Computed properties of KRbLi2Cd2O4 (Cm)

KRbLi2Cd2O4 was derived from NaLiCdO2 (P3m1; itself a constructed crystal) by replacing Na by Rb, then replacing 50% of the Rb by K in an ordered pattern.

Method
Our DFT code relaxed the cell in r2SCAN, with our DFT code's soft PAW datasets, plane waves to 500 eV, Gaussian smearing of 0.02 eV. That geometry also served for the hybrid HSE06 (our DFT code). A copy was also relaxed with PBEsol (our DFT code).

Computing times, on virtual CPUs of a shared Intel Xeon server
Method | k-points | One run
r2SCAN (our DFT code) | 7×7×7 | 3.8 min on 1 CPU
PBEsol (our DFT code) | 7×7×7 | 2.8 min on 1 CPU
r2SCAN+D3(BJ) (our DFT code) | 7×7×7 | 1.7 min on 1 CPU
r2SCAN-L (VASP) | 7×7×7 | not given
HSE06 (our DFT code) | 4×4×4 | 62 s on 2 CPUs
DD-RSH-CAM+SOC (our DFT code) | 4×4×4 | 8 min on 4 CPUs
One run is the wall time to compute the 10-atom cell from scratch, at fixed geometry with those k-points, plus any analysis of its bands, orbitals and charges, which differs between methods. One run of DD-RSH-CAM+SOC (our DFT code) leaves out the run for its permittivity.

Properties
Property | r2SCAN | HSE06 | PBEsol
Band gap (eV) | 1.73 | 2.68 | 1.24
Formation energy (eV/atom) | −1.440 | n/a | −1.321
Volume per atom (Å³) | 15.04 | n/a | 14.83
Mean static permittivity | 10.1 | n/a | n/a

In r2SCAN the gap is direct in this ordered cell; the valence edge is mainly O p. The hybrid DD-RSH-CAM+SOC in our DFT code disagrees on the band gap, giving 4.14 eV.

Stability
At 0 K, r2SCAN finds no imaginary vibration at the zone centre. Its r2SCAN energy of mixing from RbLiCdO2 and KLiCdO2 in the P3m1 structure is +5 meV/atom.

Structure
data_KRbLi2Cd2O4
_symmetry_space_group_name_H-M 'Cm'
_symmetry_Int_Tables_number 8
_cell_length_a 15.323
_cell_length_b 3.513
_cell_length_c 6.084
_cell_angle_alpha 90
_cell_angle_beta 113.35
_cell_angle_gamma 90
loop_
_atom_site_label
_atom_site_fract_x
_atom_site_fract_y
_atom_site_fract_z
Li1 0.1588 0 0.828
Li2 0.6587 0 0.3232
O1 0.3641 0 0.0283
O2 0.8612 0 0.5298
O3 0.6434 0 0.9788
O4 0.143 0 0.4737
K1 0.9988 0 0.9988
Rb1 0.5003 0 0.5013
Cd1 0.7989 0 0.1316
Cd2 0.2973 0 0.631